Relaxed crystal structures

Li3Co2SbO6 (Fddd), relaxed in r2SCAN+U:
{"group": "Fddd", "origin": 2, "cell": {"a": 5.929, "b": 8.657, "c": 18}, "sites": [["Sb", "8a", 0.125, 0.125, 0.125], ["Co", "16g", 0.125, 0.125, 0.2929], ["Li", "16g", 0.125, 0.125, 0.4625], ["Li", "8b", 0.125, 0.125, 0.625], ["O", "16f", 0.125, 0.3547, 0.125], ["O", "32h", 0.1119, 0.3707, 0.2959]]}

CoFeO(AsO4) (C2/c), relaxed in HSE06:
{"group": "C2/c", "cell": {"a": 7.83, "b": 7.791, "c": 7.239, "beta": 120.8}, "sites": [["Fe", "4a", 0, 0, 0], ["Co", "4d", 0.25, 0.25, 0.5], ["As", "4e", 0, 0.6195, 0.25], ["O", "4e", 0, 0.0974, 0.25], ["O", "8f", 0.301, 0.9906, 0.1299], ["O", "8f", 0.0281, 0.7448, 0.0792]]}
